Relaxed structures from a DFT study of one Ne atom in amorphous Si2N2O

They can include metastable forms, forms that only their symmetry keeps from distorting, and reference structures, such as a clean host or a free molecule. Many lattices were held, and may come from another functional. Learned potentials proposed many of the starting structures, and made any amorphous part.

A cell of the film with one added Ne (44 N, 1 Ne, 22 O and 44 Si atoms), relaxed in r2SCAN+rVV10:
111
Lattice="11.0211 -0.1372 0.0608 -0.1372 10.9211 0.0347 0.0607 0.0347 10.7902" pbc="T T T"
N 10.371 7.368 0.239
Si 1.768 1.763 0.306
N 6.63 2.119 0.446
Si 2.333 8.043 0.414
Si 9.257 6.149 0.75
O 5.852 6.981 0.842
N 3.043 0.748 0.91
Si 5.652 3.519 0.908
N 9.78 4.443 0.937
N 3.101 6.559 0.952
Si 6.306 0.56 1.163
O 9.882 9.864 1.212
O 1.229 2.89 1.323
Si 10.689 8.484 1.472
N 1.39 8.795 1.58
Si 0.048 3.866 1.822
O 7.611 0.08 2.012
N 4.542 2.784 2.051
N 8.296 6.761 2.13
N 6.077 4.735 2.179
O 0.952 5.166 2.229
Si 6.59 6.399 2.181
O 5.168 0.186 2.259
Si 3.917 1.228 2.32
Si 2.421 5.859 2.416
O 0.761 0.703 2.837
N 10.561 7.885 3.039
N 10.256 2.829 3.139
Si 4.82 4.052 3.158
O 3.482 4.925 3.18
Si 1.235 8.391 3.252
O 6.054 7.166 3.544
Si 7.616 0.06 3.659
N 2.062 6.969 3.7
Si 9.277 7 3.662
Si 10.606 1.263 3.857
N 3.447 0.892 3.955
O 7.735 3.298 3.99
O 9.428 5.405 3.971
Si 1.795 0.449 4.123
Si 9.247 3.805 4.104
N 9.262 0.187 4.239
N 1.529 9.65 4.342
N 6.37 1.041 4.39
N 7.293 9.427 4.457
O 5.244 3.563 4.645
Si 6.027 8.302 4.729
Si 4.871 0.241 4.882
Si 6.59 2.666 4.934
N 4.664 9.395 4.936
N 0.747 1.435 5.119
Si 1.869 6.437 5.347
N 9.193 7.87 5.269
Si 8.779 9.595 5.282
O 9.734 3.516 5.607
O 2.647 5.07 5.744
N 0.217 6.278 5.92
Si 1.641 9.283 5.986
N 5.544 7.388 6.228
N 2.518 7.805 6.186
Si 4.145 8.362 6.246
Si 10.371 7.536 6.528
N 4.93 0.675 6.579
N 6.954 2.752 6.603
Si 10.388 4.685 6.561
O 2.364 10.616 6.562
Si 0.858 2.116 6.689
N 0.155 9.2 6.716
O 8.867 10.092 6.851
N 0.646 3.85 7.043
Si 2.345 4.119 7.053
N 2.536 2.377 7.157
N 8.845 5.11 7.336
Si 5.91 1.718 7.523
Si 7.506 4.032 7.649
Si 3.668 10.72 7.551
Si 10.278 10.248 7.706
N 10.854 1.039 7.779
Si 5.913 6.757 7.832
N 4.093 9.123 7.779
N 6.118 5.06 7.89
O 3.301 4.756 8.215
N 10.117 7.195 8.207
O 7.379 7.379 8.202
N 4.881 2.691 8.504
Si 8.661 6.418 8.496
O 6.847 0.919 8.583
Si 3.287 2.101 8.672
Si 4.82 4.359 8.779
N 3.477 0.44 9.025
N 4.642 6.939 9.136
Si 3.466 8.229 9.066
N 7.986 3.298 9.167
Si 10.538 1.742 9.338
N 10.373 9.599 9.312
Si -0.003 8.099 9.397
O 10.541 3.35 9.492
N 1.733 7.891 9.534
Si 7.603 1.759 9.761
O 2.486 2.739 9.918
N 8.591 5.73 10.043
N 9.105 0.982 10.056
Si 9.218 4.12 10.118
N 0.505 1.035 10.416
N 5.03 4.61 10.489
Ne 7.601 8.958 10.495
N 3.641 9.052 10.584
Si 3.877 10.716 10.584
Si 10.093 10.696 10.618
O 5.533 10.777 10.718
Si 4.692 6.29 10.811

A cell of the film with one added Ne (44 N, 1 Ne, 22 O and 44 Si atoms), relaxed in r2SCAN+rVV10:
111
Lattice="11.0211 -0.1372 0.0608 -0.1372 10.9211 0.0347 0.0607 0.0347 10.7902" pbc="T T T"
N 10.376 7.363 0.241
Si 1.761 1.751 0.302
N 6.621 2.121 0.445
Si 2.339 8.064 0.418
Si 9.26 6.144 0.752
O 5.866 6.987 0.832
N 3.048 0.748 0.905
Si 5.646 3.523 0.904
N 9.777 4.435 0.939
N 3.109 6.579 0.959
Si 6.312 0.561 1.164
O 9.862 9.852 1.212
O 1.225 2.882 1.317
Si 10.686 8.481 1.473
N 1.387 8.806 1.583
Si 0.05 3.862 1.822
O 7.616 0.087 2.014
N 4.537 2.789 2.05
N 8.301 6.758 2.131
N 6.075 4.739 2.174
O 0.958 5.162 2.222
Si 6.593 6.402 2.177
O 5.169 0.19 2.255
Si 3.917 1.231 2.317
Si 2.423 5.866 2.414
O 0.763 0.7 2.839
N 10.562 7.885 3.041
N 10.261 2.828 3.143
Si 4.82 4.057 3.155
O 3.486 4.935 3.178
Si 1.233 8.395 3.254
O 6.055 7.168 3.541
Si 7.619 0.062 3.66
N 2.058 6.972 3.7
Si 9.279 6.998 3.664
Si 10.608 1.261 3.859
N 3.448 0.891 3.952
O 7.738 3.301 3.988
O 9.435 5.403 3.972
Si 1.796 0.448 4.125
Si 9.25 3.805 4.106
N 9.265 0.186 4.24
N 1.528 9.65 4.348
N 6.372 1.043 4.388
N 7.295 9.427 4.453
O 5.245 3.566 4.641
Si 6.029 8.303 4.727
Si 4.872 0.242 4.878
Si 6.591 2.669 4.93
N 4.665 9.395 4.934
N 0.748 1.433 5.121
Si 1.867 6.437 5.345
N 9.194 7.867 5.271
Si 8.78 9.593 5.28
O 9.733 3.516 5.611
O 2.642 5.064 5.732
N 0.218 6.275 5.923
Si 1.641 9.281 5.992
N 5.551 7.392 6.228
N 2.52 7.803 6.187
Si 4.148 8.362 6.246
Si 10.372 7.532 6.532
N 4.928 0.679 6.572
N 6.951 2.757 6.599
Si 10.388 4.683 6.566
O 2.363 10.614 6.567
Si 0.857 2.112 6.693
N 0.155 9.196 6.722
O 8.864 10.09 6.848
N 0.647 3.847 7.048
Si 2.348 4.113 7.043
N 2.537 2.372 7.152
N 8.844 5.111 7.339
Si 5.907 1.723 7.517
Si 3.673 10.721 7.547
Si 7.503 4.035 7.649
Si 10.271 10.243 7.706
N 10.854 1.031 7.78
Si 5.916 6.765 7.837
N 4.099 9.125 7.776
N 6.119 5.067 7.89
O 3.308 4.757 8.196
N 10.122 7.188 8.211
O 7.38 7.387 8.221
N 4.88 2.696 8.502
Si 8.662 6.418 8.502
O 6.84 0.919 8.575
Si 3.289 2.099 8.668
Si 4.821 4.365 8.775
N 3.491 0.44 9.023
N 4.638 6.943 9.134
Si 3.469 8.24 9.068
N 7.969 3.298 9.169
Si 10.527 1.727 9.339
N 10.347 9.593 9.313
Si -0.005 8.105 9.399
O 10.514 3.33 9.485
N 1.735 7.934 9.537
Si 7.59 1.757 9.757
O 2.474 2.724 9.909
Ne 1.324 5.212 10.029
N 8.592 5.725 10.047
N 9.088 0.974 10.055
Si 9.204 4.112 10.122
N 0.491 1.022 10.423
N 5.021 4.616 10.486
N 3.658 9.057 10.59
Si 3.894 10.719 10.582
Si 10.072 10.687 10.621
O 5.554 10.767 10.717
Si 4.695 6.301 10.81

A cell of the film with one added Ne (44 N, 1 Ne, 22 O and 44 Si atoms), relaxed in r2SCAN+rVV10:
111
Lattice="11.0211 -0.1372 0.0608 -0.1372 10.9211 0.0347 0.0607 0.0347 10.7902" pbc="T T T"
N 10.363 7.364 0.235
Si 1.768 1.752 0.306
N 6.623 2.121 0.438
Si 2.312 8.037 0.399
Si 9.254 6.142 0.749
N 3.05 0.743 0.911
Si 5.647 3.524 0.906
N 9.78 4.437 0.936
N 3.082 6.551 0.936
O 5.84 6.987 0.855
Si 6.318 0.564 1.159
O 9.861 9.858 1.206
O 1.226 2.878 1.323
Si 10.675 8.481 1.468
N 1.375 8.791 1.57
Si 0.048 3.858 1.82
O 7.621 0.087 2.012
N 4.523 2.803 2.044
N 8.297 6.757 2.127
N 6.082 4.734 2.178
O 0.953 5.155 2.23
Si 6.592 6.398 2.186
O 5.19 0.234 2.267
Si 3.918 1.243 2.319
Si 2.416 5.859 2.411
Ne 4.154 8.723 2.425
O 0.766 0.7 2.838
N 10.551 7.89 3.038
N 10.257 2.826 3.141
Si 4.82 4.061 3.156
O 3.493 4.95 3.183
Si 1.224 8.391 3.246
O 6.081 7.151 3.57
Si 7.623 0.062 3.659
N 2.048 6.968 3.694
Si 9.273 6.998 3.662
Si 10.611 1.262 3.857
N 3.453 0.888 3.953
O 7.736 3.302 3.99
O 9.431 5.404 3.969
Si 1.8 0.447 4.123
Si 9.249 3.805 4.104
N 9.27 0.186 4.237
N 1.534 9.647 4.338
N 6.381 1.041 4.401
N 7.303 9.426 4.45
O 5.244 3.561 4.64
Si 6.045 8.299 4.748
Si 4.88 0.244 4.888
Si 6.592 2.669 4.935
N 4.689 9.401 4.962
N 0.752 1.434 5.119
Si 1.868 6.436 5.342
N 9.193 7.867 5.27
Si 8.787 9.595 5.278
O 9.733 3.517 5.608
O 2.646 5.068 5.74
N 0.219 6.277 5.92
Si 1.646 9.28 5.984
N 5.554 7.389 6.24
N 2.526 7.803 6.179
Si 4.152 8.362 6.251
Si 10.371 7.534 6.527
N 4.926 0.684 6.581
N 6.95 2.758 6.604
Si 10.387 4.685 6.561
O 2.365 10.615 6.561
Si 0.86 2.115 6.689
N 0.159 9.196 6.715
O 8.87 10.092 6.846
N 0.645 3.85 7.043
Si 2.344 4.12 7.053
N 2.536 2.378 7.159
N 8.841 5.115 7.333
Si 5.906 1.726 7.524
Si 7.504 4.036 7.648
Si 3.669 10.722 7.55
Si 10.279 10.245 7.703
N 10.858 1.035 7.779
Si 5.914 6.763 7.846
N 4.09 9.124 7.78
N 6.12 5.066 7.895
O 3.298 4.76 8.214
N 10.112 7.193 8.203
O 7.376 7.389 8.231
N 4.88 2.699 8.506
Si 8.657 6.419 8.499
O 6.839 0.921 8.584
Si 3.288 2.104 8.674
Si 4.818 4.368 8.78
N 3.488 0.444 9.025
N 4.635 6.939 9.137
Si 3.454 8.225 9.057
N 7.991 3.297 9.161
Si 10.541 1.736 9.339
N 10.359 9.594 9.31
Si -0.012 8.095 9.393
O 10.546 3.344 9.493
N 1.72 7.881 9.52
Si 7.601 1.762 9.756
O 2.481 2.732 9.919
N 8.592 5.722 10.042
N 9.101 0.983 10.054
Si 9.221 4.115 10.116
N 0.502 1.024 10.419
N 5.029 4.617 10.489
N 3.616 9.052 10.567
Si 3.884 10.71 10.582
Si 10.082 10.691 10.615
O 5.542 10.747 10.734
Si 4.684 6.295 10.813

A cell of the film with one added Ne (44 N, 1 Ne, 22 O and 44 Si atoms), relaxed in r2SCAN+rVV10:
111
Lattice="11.0211 -0.1372 0.0608 -0.1372 10.9211 0.0347 0.0607 0.0347 10.7902" pbc="T T T"
Si 1.776 1.778 0.313
N 10.372 7.387 0.258
Si 2.341 8.066 0.429
N 6.629 2.137 0.457
Si 9.26 6.166 0.772
O 5.876 7.009 0.824
N 3.055 0.768 0.918
Si 5.656 3.544 0.917
N 9.789 4.46 0.953
N 3.117 6.585 0.968
Si 6.316 0.576 1.173
O 9.881 9.883 1.224
O 1.243 2.904 1.333
Si 10.694 8.505 1.487
N 1.396 8.816 1.594
Si 0.064 3.883 1.832
O 7.621 0.099 2.023
N 4.546 2.809 2.058
N 6.077 4.769 2.19
O 0.969 5.184 2.231
Si 6.585 6.439 2.182
N 8.297 6.782 2.153
O 5.175 0.21 2.268
Si 3.925 1.252 2.328
Si 2.433 5.88 2.43
O 0.772 0.713 2.847
N 10.568 7.91 3.055
N 10.281 2.839 3.15
Si 4.827 4.072 3.167
O 3.49 4.946 3.201
Si 1.242 8.411 3.266
O 6.011 7.234 3.515
Si 7.626 0.073 3.669
N 2.066 6.988 3.714
Si 9.294 7.01 3.674
Si 10.616 1.272 3.866
O 9.477 5.41 3.948
N 3.454 0.918 3.963
O 7.763 3.275 3.976
Si 1.805 0.466 4.134
Si 9.266 3.814 4.104
N 9.272 0.196 4.248
N 6.379 1.051 4.403
N 1.538 9.669 4.357
N 7.297 9.442 4.466
O 5.26 3.567 4.646
Si 6.013 8.338 4.729
Si 4.874 0.267 4.893
Si 6.61 2.674 4.936
N 4.656 9.426 4.948
N 0.754 1.448 5.13
Ne 7.092 5.535 5.225
N 9.198 7.877 5.284
Si 8.783 9.604 5.293
Si 1.873 6.457 5.362
O 9.725 3.547 5.619
O 2.652 5.09 5.756
N 0.222 6.295 5.939
Si 1.643 9.305 6.002
N 5.545 7.428 6.241
N 2.519 7.827 6.201
Si 4.143 8.391 6.261
Si 10.376 7.552 6.546
N 4.932 0.702 6.588
N 6.963 2.778 6.609
Si 10.392 4.702 6.58
O 2.364 10.638 6.579
Si 0.864 2.129 6.7
N 0.156 9.219 6.73
O 8.867 10.105 6.861
N 0.65 3.863 7.051
Si 2.349 4.135 7.063
N 2.542 2.394 7.169
N 8.861 5.124 7.373
Si 5.916 1.745 7.529
Si 3.672 10.747 7.562
Si 7.513 4.051 7.669
Si 10.276 10.264 7.719
N 10.856 1.055 7.79
Si 5.916 6.787 7.846
N 4.091 9.149 7.793
N 6.125 5.087 7.902
O 3.303 4.775 8.226
N 10.121 7.215 8.225
O 7.384 7.403 8.226
N 4.889 2.718 8.511
Si 8.666 6.438 8.521
O 6.85 0.944 8.59
Si 3.296 2.125 8.683
Si 4.825 4.386 8.787
N 3.493 0.466 9.039
N 4.64 6.96 9.141
Si 3.465 8.251 9.077
N 7.988 3.318 9.186
N 10.365 9.615 9.327
Si 10.542 1.759 9.35
Si -0.002 8.118 9.416
O 10.546 3.367 9.505
N 1.734 7.913 9.551
Si 7.604 1.778 9.773
O 2.489 2.758 9.926
N 9.106 1.002 10.069
Si 9.223 4.14 10.134
N 8.593 5.748 10.067
N 0.508 1.051 10.429
N 5.034 4.634 10.497
N 3.645 9.074 10.595
Si 3.894 10.735 10.594
Si 10.092 10.715 10.631
O 5.554 10.78 10.73
Si 4.701 6.316 10.816

A cell of the film with one added Ne (44 N, 1 Ne, 22 O and 44 Si atoms), relaxed in r2SCAN+rVV10:
111
Lattice="11.0211 -0.1372 0.0608 -0.1372 10.9211 0.0347 0.0607 0.0347 10.7902" pbc="T T T"
N 10.377 7.35 0.23
Si 1.775 1.74 0.299
N 6.635 2.105 0.441
Si 2.338 8.028 0.404
Si 9.269 6.129 0.746
O 5.871 6.972 0.827
N 3.058 0.732 0.896
Si 5.656 3.506 0.899
N 9.796 4.423 0.932
N 3.115 6.548 0.942
Si 6.314 0.539 1.145
O 9.871 9.84 1.2
O 1.246 2.87 1.317
Si 10.692 8.467 1.46
N 1.394 8.783 1.567
Si 0.064 3.847 1.813
O 7.618 0.059 1.994
N 4.548 2.769 2.042
N 8.308 6.741 2.123
O 5.178 0.169 2.243
N 6.083 4.722 2.168
O 0.967 5.149 2.214
Si 6.601 6.386 2.17
Si 3.927 1.212 2.309
Si 2.434 5.843 2.401
O 0.779 0.687 2.825
N 10.569 7.866 3.026
N 10.271 2.813 3.128
Si 4.829 4.037 3.149
O 3.493 4.912 3.171
Si 1.241 8.373 3.237
O 6.066 7.151 3.536
Si 7.626 0.042 3.64
N 2.068 6.952 3.682
Si 9.288 6.981 3.654
Si 10.62 1.247 3.839
N 3.459 0.872 3.944
O 7.746 3.278 3.976
O 9.437 5.386 3.966
Si 1.806 0.43 4.117
Si 9.257 3.786 4.092
N 9.276 0.17 4.204
N 1.531 9.63 4.329
N 6.382 1.022 4.38
N 7.312 9.409 4.444
O 5.255 3.545 4.633
Si 6.043 8.286 4.722
Si 4.882 0.225 4.875
Si 6.601 2.648 4.923
N 4.681 9.378 4.932
N 0.753 1.417 5.108
Si 8.81 9.585 5.25
Si 1.876 6.413 5.326
N 9.217 7.859 5.26
O 9.742 3.494 5.595
O 2.655 5.047 5.725
N 0.227 6.255 5.907
Si 1.66 9.258 5.971
N 5.557 7.37 6.223
N 2.531 7.778 6.158
Si 4.152 8.337 6.233
Si 10.396 4.663 6.548
Si 10.39 7.516 6.523
O 2.372 10.609 6.526
N 4.934 0.663 6.571
N 6.959 2.738 6.592
Si 0.87 2.101 6.676
N 0.193 9.165 6.73
O 8.938 10.108 6.802
N 0.654 3.832 7.032
Si 2.352 4.104 7.04
N 2.546 2.363 7.14
N 8.855 5.087 7.325
Si 5.906 1.718 7.515
Si 3.663 10.707 7.533
Si 7.514 4.014 7.641
Ne 6.651 9.622 7.667
Si 10.319 10.232 7.695
N 10.889 1.02 7.78
Si 5.921 6.73 7.825
N 4.053 9.102 7.759
N 6.119 5.034 7.877
O 3.299 4.747 8.205
N 10.127 7.171 8.199
O 7.389 7.329 8.217
N 4.874 2.682 8.496
Si 8.678 6.386 8.493
O 6.845 0.946 8.586
Si 3.286 2.085 8.66
Si 4.818 4.348 8.771
N 3.481 0.424 9.01
N 4.648 6.924 9.123
Si 3.461 8.207 9.053
N 8.003 3.291 9.162
Si 10.555 1.721 9.335
N 10.371 9.578 9.303
Si 0.003 8.079 9.388
O 10.56 3.329 9.488
N 1.736 7.867 9.528
Si 7.615 1.76 9.76
O 2.476 2.716 9.902
N 9.111 0.968 10.044
N 8.61 5.707 10.04
Si 9.238 4.102 10.113
N 0.507 1.009 10.422
N 5.035 4.599 10.48
N 3.644 9.035 10.568
Si 3.889 10.697 10.568
Si 10.09 10.675 10.61
O 5.548 10.749 10.7
Si 4.705 6.282 10.801

A cell of the film with one added Ne (44 N, 1 Ne, 22 O and 44 Si atoms), relaxed in r2SCAN+rVV10:
111
Lattice="11.2643 -0.0167 0.0338 -0.0167 10.9049 0.0564 0.0338 0.0564 10.6655" pbc="T T T"
N 0.909 2.766 0.236
Si 6.05 7.451 0.172
N 2.362 8.04 0.314
Si 0.917 8.964 0.34
Si 8.769 5.956 0.455
Si 0.385 1.111 0.57
O 1.679 5.372 0.581
N 7.074 6.248 0.846
N 3.454 3.297 0.99
N 6.492 10.71 0.974
Si 4.971 9.837 1.097
N 1.24 10.529 1.088
Si 1.83 3.857 1.156
Si 6.518 4.699 1.209
Si 1.85 6.798 1.359
O 5.326 8.258 1.404
O 5.681 2.281 1.629
N 0.326 7.699 1.606
O 10.624 1.098 1.848
N 9.631 5.672 1.907
O 7.66 3.94 2.02
Si 6.688 1.052 2.079
O 5.123 4.849 2.144
O 8.218 1.542 2.188
N 3.978 10.627 2.192
Si 4.479 3.116 2.293
Si 2.302 10.435 2.492
O 1.394 3.965 2.743
N 2.875 6.477 2.732
Si 10.47 6.943 2.748
Si 9.438 0.704 2.855
O 8.798 10.104 2.885
Si 8.803 4.571 2.96
Si 4.425 5.982 3.303
O 2.149 9.014 3.32
O 9.149 7.681 3.384
N 6.024 0.726 3.544
N 10.05 3.621 3.522
O 2.373 0.686 3.573
Si 4.154 0.694 3.67
N 4.132 2.526 3.79
Si 0.298 4.406 3.881
Si 2.98 7.775 3.923
N 4.713 7.513 4.01
Si 8.44 8.985 4.019
N 0.071 6.175 4.123
O 7.869 5.127 4.177
N 9.881 0.998 4.5
N 4.939 4.991 4.566
N 6.812 9.15 4.656
Si 10.154 2.624 4.906
Si 6.259 10.784 5
Si 4.696 3.399 5.128
Si 6.573 5.064 5.155
N 4.495 10.819 5.243
Si 5.763 7.961 5.316
N 0.379 3.425 5.35
N 9.298 9.396 5.378
N 2.372 7.307 5.453
Si 0.741 6.824 5.673
N 6.326 3.405 5.764
Si 9.171 0.12 5.867
N 6.735 6.626 5.935
N 7.448 0.659 6.047
N 9.046 2.824 6.14
O 3.631 3.224 6.319
Si 7.438 2.348 6.534
N 4.619 8.501 6.546
Si 3.773 10.086 6.582
O 0.902 5.558 6.689
N 0.128 8.089 6.725
Si 9.853 8.816 6.84
O 2.127 9.985 6.805
Si 3.397 7.298 6.866
Si 0.633 3.985 6.952
O 8.904 5.348 7.102
N 3.888 5.755 7.332
Si 7.74 6.495 7.341
N 10.052 10.528 7.368
Si 9.173 3.779 7.537
O 4.246 0.169 7.717
Si 3.302 4.087 7.656
N 8.654 7.939 7.786
Si 1.29 8.915 7.802
N 1.797 3.383 8.077
N 7.742 3.043 8.186
N 10.692 3.597 8.188
N 2.64 7.977 8.286
N 6.695 5.69 8.486
Si 4.961 5.706 8.702
O 6.544 0.196 8.977
N 4.305 4.113 8.986
Si 10.44 10.633 9.031
Si 4.907 0.194 9.155
Si 0.537 2.769 9.19
Ne 0.261 6.212 9.181
Si 7.275 4.249 9.288
N 0.407 9.378 9.293
Si 8.642 8.382 9.458
N 11.153 1.145 9.595
Si 3.547 8.22 9.744
O 4.495 1.576 9.88
N 4.737 6.955 9.868
N 9.041 10.05 9.874
N 7.065 8.591 10.015
O 8.674 4.727 10.082
N 4.338 9.761 10.128
Si 7.338 10.291 10.201
Si 4.604 3.12 10.292
O 9.432 7.278 10.35
N 6.166 3.869 10.512

A cell of the film with one added Ne (44 N, 1 Ne, 22 O and 44 Si atoms), relaxed in r2SCAN+rVV10:
111
Lattice="11.2643 -0.0167 0.0338 -0.0167 10.9049 0.0564 0.0338 0.0564 10.6655" pbc="T T T"
N 0.905 2.764 0.238
Si 6.058 7.449 0.174
N 2.362 8.044 0.319
Si 0.914 8.962 0.344
Si 8.782 5.949 0.438
Si 0.386 1.107 0.568
O 1.657 5.376 0.558
N 7.087 6.246 0.837
N 3.455 3.308 0.986
N 6.509 10.714 0.994
Si 1.826 3.865 1.148
Si 4.982 9.836 1.109
N 1.231 10.527 1.097
Si 6.528 4.697 1.198
Si 1.843 6.796 1.35
O 5.34 8.256 1.41
O 5.694 2.29 1.638
N 0.323 7.7 1.607
O 10.584 1.096 1.815
N 9.639 5.67 1.898
O 7.689 3.931 1.976
Si 6.684 1.054 2.11
O 5.138 4.851 2.142
N 3.973 10.62 2.195
O 8.196 1.555 2.328
Si 4.479 3.118 2.291
Si 2.298 10.426 2.494
O 1.394 3.979 2.737
N 2.87 6.471 2.723
Si 10.466 6.943 2.747
Si 9.45 0.697 2.882
Si 8.81 4.561 2.943
O 8.816 10.097 2.889
Si 4.422 5.982 3.293
O 2.14 9.007 3.323
O 9.14 7.673 3.386
N 10.059 3.62 3.522
O 2.363 0.677 3.575
N 5.99 0.717 3.554
Si 4.14 0.689 3.677
N 4.115 2.526 3.784
Si 0.301 4.416 3.881
Si 2.97 7.765 3.921
N 4.703 7.512 4.005
Si 8.438 8.981 4.022
O 7.853 5.114 4.144
N 0.068 6.181 4.128
N 9.923 0.991 4.516
N 4.927 4.991 4.561
N 6.808 9.15 4.656
Si 10.17 2.626 4.909
Si 6.25 10.781 5.007
Si 4.688 3.397 5.12
Si 6.567 5.061 5.136
Si 5.756 7.958 5.309
N 4.483 10.816 5.255
N 0.386 3.445 5.356
N 9.297 9.395 5.379
N 2.365 7.299 5.454
N 6.324 3.401 5.737
Si 0.732 6.828 5.682
Si 9.18 0.121 5.869
N 6.736 6.622 5.916
N 7.454 0.664 6.034
N 9.052 2.828 6.133
O 3.633 3.218 6.319
Si 7.44 2.355 6.514
N 4.617 8.494 6.547
Si 3.772 10.08 6.594
O 0.875 5.579 6.726
N 0.125 8.096 6.731
Si 9.849 8.818 6.842
O 2.128 9.983 6.821
Si 3.393 7.296 6.865
Si 0.625 4 6.964
O 8.903 5.356 7.089
N 3.883 5.753 7.328
Si 7.736 6.5 7.327
N 10.05 10.527 7.372
Si 9.169 3.788 7.53
O 4.258 0.159 7.728
Si 3.3 4.085 7.651
N 8.643 7.945 7.779
Si 1.289 8.908 7.811
N 1.794 3.387 8.077
N 7.723 3.064 8.155
N 10.684 3.601 8.197
N 2.641 7.971 8.292
N 6.685 5.703 8.474
Si 4.954 5.711 8.698
O 6.557 0.195 8.993
N 4.303 4.114 8.98
Si 10.45 10.627 9.031
Si 4.919 0.192 9.165
Si 0.54 2.766 9.188
Si 7.262 4.261 9.267
N 0.409 9.369 9.298
Si 8.654 8.374 9.455
N 11.185 1.133 9.583
Si 3.551 8.222 9.751
O 4.501 1.577 9.884
N 4.74 6.956 9.873
N 9.054 10.042 9.88
N 7.081 8.588 10.028
O 8.668 4.73 10.056
N 4.351 9.759 10.138
Si 7.352 10.287 10.216
Si 4.603 3.125 10.287
O 9.463 7.254 10.314
Ne 8.665 1.994 10.496
N 6.164 3.874 10.501

A cell of the film with one added Ne (44 N, 1 Ne, 22 O and 44 Si atoms), relaxed in r2SCAN+rVV10:
111
Lattice="11.2643 -0.0167 0.0338 -0.0167 10.9049 0.0564 0.0338 0.0564 10.6655" pbc="T T T"
N 0.907 2.769 0.236
Si 6.059 7.442 0.169
N 2.367 8.045 0.323
Si 0.92 8.968 0.341
Si 8.78 5.945 0.439
Si 0.387 1.114 0.568
O 1.655 5.38 0.561
N 7.087 6.243 0.837
N 3.448 3.306 0.99
N 6.495 10.702 0.975
Si 4.975 9.826 1.096
N 1.241 10.533 1.089
Si 1.822 3.869 1.152
Si 6.521 4.698 1.205
Si 1.842 6.799 1.353
O 5.335 8.248 1.403
O 5.672 2.274 1.625
N 0.322 7.708 1.601
O 10.623 1.104 1.843
N 9.631 5.68 1.902
O 7.66 3.938 2.016
Si 6.687 1.049 2.077
O 5.127 4.85 2.142
O 8.214 1.548 2.187
N 3.98 10.615 2.192
Si 4.475 3.115 2.292
Si 2.304 10.429 2.491
O 1.384 3.989 2.739
N 2.871 6.474 2.726
Si 10.463 6.957 2.742
Si 9.439 0.718 2.856
O 8.797 10.119 2.889
Si 8.799 4.579 2.953
Si 4.421 5.979 3.299
O 2.144 9.011 3.324
O 9.138 7.691 3.372
N 6.024 0.721 3.542
N 10.047 3.634 3.515
O 2.376 0.68 3.571
Si 4.157 0.685 3.669
N 4.132 2.519 3.789
Si 0.286 4.438 3.877
Si 2.975 7.769 3.922
N 4.709 7.509 4.009
Si 8.439 8.994 4.017
N 0.063 6.201 4.123
O 7.86 5.13 4.168
N 9.888 1.019 4.499
N 4.932 4.986 4.564
N 6.813 9.146 4.658
Si 10.152 2.651 4.907
Si 6.262 10.781 4.999
Si 4.692 3.394 5.128
Si 6.568 5.06 5.151
N 4.498 10.806 5.243
Si 5.763 7.953 5.314
N 0.353 3.498 5.36
N 9.305 9.409 5.37
N 2.371 7.295 5.453
Si 0.732 6.841 5.678
N 6.324 3.403 5.76
Si 9.175 0.134 5.863
N 6.733 6.619 5.931
N 7.449 0.661 6.041
N 9.046 2.825 6.146
Ne 1.228 1.202 6.228
O 3.628 3.209 6.32
Si 7.436 2.347 6.532
N 4.627 8.482 6.555
Si 3.796 10.064 6.588
O 0.873 5.606 6.737
N 0.123 8.107 6.726
Si 9.847 8.828 6.837
O 2.165 9.917 6.819
Si 3.396 7.283 6.868
Si 0.617 4.031 6.971
O 8.9 5.346 7.098
N 3.898 5.741 7.324
Si 7.738 6.493 7.337
N 10.042 10.535 7.37
Si 9.167 3.781 7.544
O 4.26 0.164 7.715
Si 3.303 4.081 7.653
N 8.646 7.945 7.772
Si 1.295 8.886 7.817
N 1.788 3.409 8.08
N 7.736 3.037 8.185
N 10.683 3.619 8.206
N 2.633 7.931 8.302
N 6.697 5.686 8.486
Si 4.964 5.696 8.7
O 6.553 0.187 8.982
N 4.308 4.101 8.981
Si 10.445 10.633 9.03
Si 4.916 0.186 9.157
Si 0.534 2.778 9.191
Si 7.271 4.241 9.288
N 0.414 9.377 9.294
Si 8.655 8.37 9.45
N 11.159 1.147 9.591
Si 3.55 8.205 9.748
O 4.496 1.568 9.883
N 4.743 6.943 9.871
N 9.053 10.037 9.879
N 7.082 8.58 10.02
O 8.672 4.705 10.084
N 4.345 9.749 10.125
Si 7.349 10.281 10.206
Si 4.602 3.115 10.294
O 9.461 7.241 10.301
N 6.162 3.866 10.513
